Relaxed structures: R-3m TlSbTe2(0001) on C2/c GdNbO4(22-1)

6 cells of TlSbTe2(0001) on 2 of GdNbO4(22-1), with [1-100] along [102]; the film is strained by −0.1% and −2.6% in the plane and +2.0% along its normal. The learned potential PET-MAD placed the film on the substrate, for up to three pairs of terminations. DFT then relaxed up to 6 Å on each side of the interface, with the rest of the substrate held and the rest of the film rigid, and the same atoms of each slab alone.

The interface (28 Gd, 28 Nb, 112 O, 18 Sb, 36 Te and 18 Tl atoms), relaxed in r2SCAN+rVV10:
240
Lattice="-0.1828 7.6376 0 -13.0988 0 0 0 0 60.48" pbc="T T F"
O -9.09 3.936 7.36
O -2.541 3.936 7.36
O -10.662 6.435 8.386
O -4.112 6.435 8.386
O -12.957 4.342 8.451
O -6.408 4.342 8.451
O -13.055 0.102 8.604
O -6.506 0.102 8.604
Nb -8.753 4.041 9.044
Nb -2.204 4.041 9.044
Nb -12.342 6.059 9.007
Nb -5.793 6.059 9.007
Gd -8.766 0.118 9.22
Gd -2.217 0.118 9.22
Gd -12.243 2.279 9.236
Gd -5.694 2.279 9.236
O -7.957 2.295 9.498
O -1.408 2.295 9.498
O -10.478 3.638 9.783
O -3.929 3.638 9.783
O -8.199 5.814 9.77
O -1.65 5.814 9.77
O -10.744 0.738 10.289
O -4.195 0.738 10.289
O -12.179 5.771 10.843
O -5.63 5.771 10.843
O -8.275 0.483 11.397
O -1.726 0.483 11.397
O -12.552 2.625 11.352
O -6.002 2.625 11.352
O -8.522 3.975 11.719
O -1.973 3.975 11.719
Nb -7.745 2.271 11.949
Nb -1.195 2.271 11.949
Gd -10.864 4.182 12.006
Gd -4.315 4.182 12.006
Nb -10.607 0.352 12.13
Nb -4.058 0.352 12.13
Gd -7.573 6.049 12.085
Gd -1.024 6.049 12.085
O -9.972 6.286 12.472
O -3.422 6.286 12.472
O -12.324 0.06 12.748
O -5.775 0.06 12.748
O -10.02 2.086 12.708
O -3.47 2.086 12.708
O -12.787 4.548 13.296
O -6.237 4.548 13.296
O -7.508 1.981 13.744
O -0.958 1.981 13.744
O -10.285 4.435 14.342
O -3.736 4.435 14.342
O -7.98 6.495 14.31
O -1.431 6.495 14.31
O -10.33 0.254 14.568
O -3.781 0.254 14.568
Nb -9.709 6.18 14.899
Nb -3.159 6.18 14.899
Gd -12.711 0.455 14.986
Gd -6.162 0.455 14.986
Gd -9.41 2.366 15.032
Gd -2.861 2.366 15.032
Nb -12.596 4.279 15.119
Nb -6.046 4.279 15.119
O -11.791 2.567 15.45
O -5.242 2.567 15.45
O -7.775 3.963 15.707
O -1.225 3.963 15.707
O -12.019 6.023 15.676
O -5.47 6.023 15.676
O -8.065 0.84 16.274
O -1.515 0.84 16.274
O -9.518 5.91 16.722
O -2.968 5.91 16.722
O -12.112 0.727 17.32
O -5.563 0.727 17.32
O -9.807 2.788 17.289
O -3.258 2.788 17.289
O -12.34 4.184 17.547
O -5.791 4.184 17.547
Nb -11.536 2.472 17.877
Nb -4.986 2.472 17.877
Gd -8.172 4.385 17.964
Gd -1.623 4.385 17.964
Gd -11.42 6.296 18.011
Gd -4.871 6.296 18.011
Nb -7.873 0.571 18.098
Nb -1.324 0.571 18.098
O -7.252 6.497 18.428
O -0.702 6.497 18.428
O -9.602 0.255 18.686
O -3.053 0.255 18.686
O -7.297 2.316 18.655
O -0.748 2.316 18.655
O -10.074 4.77 19.253
O -3.525 4.77 19.253
O -11.345 2.202 19.701
O -4.795 2.202 19.701
O -7.573 4.657 20.299
O -1.023 4.657 20.299
O -11.817 6.717 20.268
O -5.268 6.717 20.268
O -7.618 0.476 20.525
O -1.069 0.476 20.525
Gd -9.999 0.677 20.943
Gd -3.45 0.677 20.943
Nb -6.996 6.402 20.856
Nb -0.447 6.402 20.856
Gd -6.698 2.588 20.989
Gd -0.148 2.588 20.989
Nb -9.883 4.5 21.076
Nb -3.334 4.5 21.076
O -9.079 2.789 21.407
O -2.529 2.789 21.407
O -9.307 6.245 21.633
O -2.757 6.245 21.633
O -11.612 4.185 21.665
O -5.062 4.185 21.665
O -11.901 1.062 22.231
O -5.352 1.062 22.231
O -6.805 6.132 22.679
O -0.256 6.132 22.679
O -9.385 0.978 23.296
O -2.852 0.973 23.299
O -7.074 2.956 23.257
O -0.535 2.965 23.265
O -9.623 4.388 23.499
O -3.077 4.382 23.506
Nb -8.797 2.703 23.877
Nb -2.251 2.696 23.888
Gd -12.017 4.625 23.916
Gd -5.467 4.615 23.91
Nb -11.675 0.782 24.039
Nb -5.125 0.79 24.04
Gd -8.728 6.509 23.991
Gd -2.177 6.506 23.997
O -11.074 6.72 24.267
O -4.531 6.723 24.318
O -0.317 0.441 24.644
O -11.116 2.549 24.609
O -4.575 2.539 24.644
O -6.853 0.442 24.666
O -7.439 4.886 25.134
O -0.886 4.905 25.162
O -2.108 2.338 25.729
O -8.637 2.362 25.725
O -4.8 4.842 26.189
O -11.383 4.891 26.225
O -9.131 7.046 26.245
O -2.579 7.028 26.278
O -11.447 0.72 26.482
O -4.899 0.721 26.549
Gd -7.19 0.799 26.838
Gd -0.613 0.81 26.828
Gd -10.622 2.929 26.84
Gd -4.072 2.904 26.884
Nb -4.315 6.595 26.915
Nb -7.289 4.605 26.975
Nb -0.704 4.634 27.003
Nb -10.847 6.636 26.968
O -12.905 2.974 27.386
O -6.37 2.971 27.398
O -6.604 6.3 27.473
O -8.964 4.353 27.629
O -13.144 6.331 27.551
O -2.374 4.302 27.651
O -4.068 6.6 28.66
O -10.536 6.793 28.685
Tl -10.259 1.524 29.738
Tl -1.923 7.58 29.825
Tl -6.043 0.015 29.962
Te -1.73 5.16 31.625
Te -3.818 1.421 31.731
Te -6.158 5.112 31.681
Te -12.481 1.32 31.788
Te -10.459 5.041 31.759
Te -8.253 1.333 31.944
Sb -3.935 6.43 33.263
Sb -8.357 6.326 33.445
Sb -12.6 6.353 33.361
Sb -10.415 2.614 33.631
Sb -1.658 2.545 33.677
Sb -5.997 2.558 33.692
Te -5.914 0.041 35.246
Te -1.601 0.055 35.212
Te -3.817 3.931 35.203
Te -12.636 3.894 35.305
Te -8.171 3.868 35.32
Te -10.514 7.623 35.311
Tl -12.474 1.35 37.49
Tl -8.108 1.35 37.49
Tl -3.742 1.35 37.49
Tl -10.383 5.169 37.49
Tl -6.016 5.169 37.49
Tl -1.65 5.169 37.49
Te -10.333 2.618 39.697
Te -5.967 2.618 39.697
Te -1.601 2.618 39.697
Te -12.608 6.437 39.697
Te -8.242 6.437 39.697
Te -3.875 6.437 39.697
Sb -10.262 0.077 41.445
Sb -5.895 0.077 41.445
Sb -1.529 0.077 41.445
Sb -12.536 3.896 41.445
Sb -8.17 3.896 41.445
Sb -3.804 3.896 41.445
Te -12.464 1.355 43.194
Te -8.097 1.355 43.194
Te -3.731 1.355 43.194
Te -10.372 5.174 43.194
Te -6.005 5.174 43.194
Te -1.639 5.174 43.194
Tl -10.322 2.623 45.399
Tl -5.955 2.623 45.399
Tl -1.589 2.623 45.399
Tl -12.596 6.442 45.399
Tl -8.23 6.442 45.399
Tl -3.864 6.442 45.399
Te -10.272 0.072 47.605
Te -5.906 0.072 47.605
Te -1.54 0.072 47.605
Te -12.547 3.891 47.605
Te -8.181 3.891 47.605
Te -3.814 3.891 47.605
Sb -10.376 5.234 49.221
Sb -6.009 5.234 49.221
Sb -1.643 5.234 49.221
Sb -12.467 1.375 49.548
Sb -8.1 1.375 49.548
Sb -3.734 1.375 49.548
Te -12.564 6.431 51.14
Te -8.198 6.431 51.14
Te -3.831 6.431 51.14
Te -10.285 2.662 51.18
Te -5.919 2.662 51.18
Te -1.552 2.662 51.18
Tl -10.189 0.091 53.115
Tl -5.823 0.091 53.115
Tl -1.457 0.091 53.115

The strained slab of R-3m TlSbTe2(0001) alone (18 Sb, 36 Te and 18 Tl atoms), relaxed in r2SCAN+rVV10:
72
Lattice="-0.1828 7.6376 0 -13.0988 0 0 0 0 38.4" pbc="T T F"
Tl -10.369 0 7.597
Tl -6.003 0 7.596
Tl -1.637 0 7.597
Te -12.556 1.338 9.531
Te -8.19 1.338 9.531
Te -3.824 1.338 9.531
Te -10.488 5.069 9.49
Te -6.122 5.07 9.49
Te -1.756 5.071 9.492
Sb -12.666 6.376 11.114
Sb -8.302 6.376 11.114
Sb -3.936 6.376 11.114
Sb -10.383 2.517 11.424
Sb -6.017 2.517 11.424
Sb -1.651 2.517 11.424
Te -12.577 3.861 13.019
Te -8.211 3.861 13.019
Te -3.844 3.861 13.019
Te -10.503 7.635 13.018
Te -6.137 7.635 13.018
Te -1.77 7.634 13.017
Tl -12.475 1.314 15.266
Tl -8.109 1.314 15.266
Tl -3.743 1.314 15.266
Tl -10.384 5.133 15.266
Tl -6.017 5.133 15.266
Tl -1.651 5.133 15.266
Te -10.334 2.582 17.473
Te -5.968 2.582 17.473
Te -1.602 2.582 17.473
Te -12.609 6.401 17.473
Te -8.243 6.401 17.473
Te -3.876 6.401 17.473
Sb -10.263 0.04 19.221
Sb -5.896 0.04 19.221
Sb -1.53 0.04 19.221
Sb -12.537 3.859 19.221
Sb -8.171 3.859 19.221
Sb -3.805 3.859 19.221
Te -12.465 1.319 20.97
Te -8.098 1.319 20.97
Te -3.732 1.319 20.97
Te -10.373 5.138 20.97
Te -6.006 5.138 20.97
Te -1.64 5.138 20.97
Tl -10.323 2.587 23.175
Tl -5.956 2.587 23.175
Tl -1.59 2.587 23.175
Tl -12.597 6.406 23.175
Tl -8.231 6.406 23.175
Tl -3.865 6.406 23.175
Te -10.273 0.036 25.381
Te -5.907 0.036 25.381
Te -1.541 0.036 25.381
Te -12.548 3.855 25.381
Te -8.182 3.855 25.381
Te -3.815 3.855 25.381
Sb -10.377 5.197 26.997
Sb -6.01 5.197 26.997
Sb -1.644 5.197 26.997
Sb -12.468 1.339 27.324
Sb -8.101 1.339 27.324
Sb -3.735 1.339 27.324
Te -12.565 6.395 28.916
Te -8.199 6.395 28.916
Te -3.832 6.395 28.916
Te -10.286 2.625 28.956
Te -5.92 2.625 28.956
Te -1.553 2.625 28.956
Tl -10.19 0.054 30.891
Tl -5.824 0.054 30.891
Tl -1.458 0.054 30.891
